Relaxed surfaces of Ti7N7O3HfBa (I4/mmm)

Miller indices refer to the conventional cell with roughly a = 4.2 Å, c = 47.5 Å. A slab's termination, or an adsorbate's site, needn't be the most stable one. Unless it was free, the lattice is the bulk crystal's, which may come from another functional.

A (001) slab with Ba2Hf2O6 beyond the crystal's formula (4 Ba, 4 Hf, 14 N, 12 O and 14 Ti atoms), relaxed in r2SCAN:
48
Lattice="4.2126 0 0 0 4.2126 0 0 0 46.2157" pbc="T T F"
O 2.106 0 7.973
O 0 2.106 7.973
Hf 0 0 8.05
Ba 2.106 2.106 9.756
O 0 0 9.997
O 2.106 2.106 12.462
Ba 0 0 12.677
Hf 2.106 2.106 14.503
O 2.106 0 14.571
O 0 2.106 14.571
N 2.106 2.106 16.697
N 0 0 16.803
Ti 2.106 0 16.777
Ti 0 2.106 16.777
Ti 2.106 2.106 18.812
Ti 0 0 18.886
N 2.106 0 18.869
N 0 2.106 18.869
N 0 0 20.992
Ti 2.106 0 21.005
Ti 0 2.106 21.005
N 2.106 2.106 20.972
Ti 0 0 23.108
N 2.106 0 23.108
N 0 2.106 23.108
Ti 2.106 2.106 23.108
N 0 0 25.224
Ti 2.106 0 25.211
Ti 0 2.106 25.211
N 2.106 2.106 25.243
Ti 0 0 27.33
N 2.106 0 27.346
N 0 2.106 27.346
Ti 2.106 2.106 27.403
N 0 0 29.413
Ti 2.106 0 29.439
Ti 0 2.106 29.439
N 2.106 2.106 29.519
O 2.106 0 31.645
O 0 2.106 31.645
Hf 2.106 2.106 31.713
Ba 0 0 33.538
O 2.106 2.106 33.754
O 0 0 36.218
Ba 2.106 2.106 36.46
Hf 0 0 38.165
O 2.106 0 38.242
O 0 2.106 38.242

A (001) slab (2 Ba, 2 Hf, 14 N, 6 O and 14 Ti atoms), relaxed in r2SCAN:
38
Lattice="4.2126 0 0 0 4.2126 0 0 0 37.1076" pbc="T T F"
O 0 0 7.921
Ba 2.106 2.106 8.131
Hf 0 0 9.926
O 2.106 0 9.996
O 0 2.106 9.996
N 0 0 12.137
Ti 2.106 0 12.223
Ti 0 2.106 12.223
N 2.106 2.106 12.238
Ti 0 0 14.259
N 2.106 0 14.312
N 0 2.106 14.312
Ti 2.106 2.106 14.326
N 0 0 16.418
Ti 2.106 0 16.448
Ti 0 2.106 16.448
N 2.106 2.106 16.436
Ti 0 0 18.554
N 2.106 0 18.554
N 0 2.106 18.554
Ti 2.106 2.106 18.554
N 0 0 20.69
Ti 2.106 0 20.659
Ti 0 2.106 20.659
N 2.106 2.106 20.672
Ti 0 0 22.849
N 2.106 0 22.796
N 0 2.106 22.796
Ti 2.106 2.106 22.781
Ti 2.106 0 24.884
Ti 0 2.106 24.884
N 2.106 2.106 24.87
N 0 0 24.97
O 2.106 0 27.112
O 0 2.106 27.112
Hf 0 0 27.181
Ba 2.106 2.106 28.976
O 0 0 29.187
